Relaxed structures: RuAl(110) on VC(110) (rock salt structure)

The metal film is strained to fit the substrate, and the learned potential PET-MAD placed it. DFT then relaxed the substrate's upper half and the film's two nearest planes, with the rest of the film rigid.

The substrate's slab alone (18 C and 18 V atoms), relaxed in r2SCAN+rVV10:
36
Lattice="2.9262 4.1383 0 -5.8524 4.1383 0 0 0 26.8191" pbc="T T F"
C -2.925 2.072 5.5
C 0.002 2.072 5.5
C -2.925 6.21 5.5
V 0.001 0.001 5.727
V -2.925 4.139 5.727
V 0.001 4.139 5.727
V -1.462 2.07 6.954
V 1.464 2.07 6.954
C -4.389 4.139 6.979
C -1.463 4.139 6.979
C 1.464 4.139 6.979
V -1.462 6.209 6.954
V 0 0 8.469
C -2.926 2.069 8.469
C 0 2.069 8.469
V -2.926 4.138 8.469
V 0 4.138 8.469
C -2.926 6.207 8.469
V -1.463 2.071 9.922
V 1.463 2.071 9.922
C -4.389 4.139 9.919
C -1.463 4.139 9.919
C 1.463 4.139 9.919
V -1.463 6.209 9.922
C 0 2.068 11.416
V -2.926 4.137 11.445
V 0 4.137 11.445
V 2.926 4.137 11.445
C -2.926 6.207 11.416
C 0 6.207 11.416
V -1.463 2.068 12.667
V 1.463 2.069 12.667
V -1.463 6.207 12.667
C -4.39 4.137 12.895
C -1.463 4.137 12.895
C 1.463 4.137 12.895

The strained film alone (12 Al and 12 Ru atoms), relaxed in r2SCAN+rVV10:
24
Lattice="2.9262 4.1383 0 -5.8524 4.1383 0 0 0 26.8191" pbc="T T F"
Ru -1.53 2.009 14.946
Ru 2.372 3.388 14.946
Ru -2.505 4.768 14.946
Al 0.908 1.319 14.955
Al -0.067 4.078 14.955
Al -1.042 6.837 14.955
Ru 0.421 2.698 17.074
Al -2.018 3.388 17.075
Ru -4.456 4.078 17.074
Al 1.884 4.767 17.075
Ru -0.555 5.457 17.074
Al -2.993 6.147 17.075
Al 0.908 1.319 19.182
Ru -1.53 2.008 19.183
Ru 2.371 3.388 19.183
Al -0.067 4.077 19.182
Ru -2.506 4.767 19.183
Al -1.043 6.836 19.182
Ru 0.42 2.698 21.288
Al -2.018 3.388 21.288
Ru -4.457 4.077 21.288
Al 1.884 4.767 21.288
Ru -0.555 5.457 21.288
Al -2.993 6.147 21.288
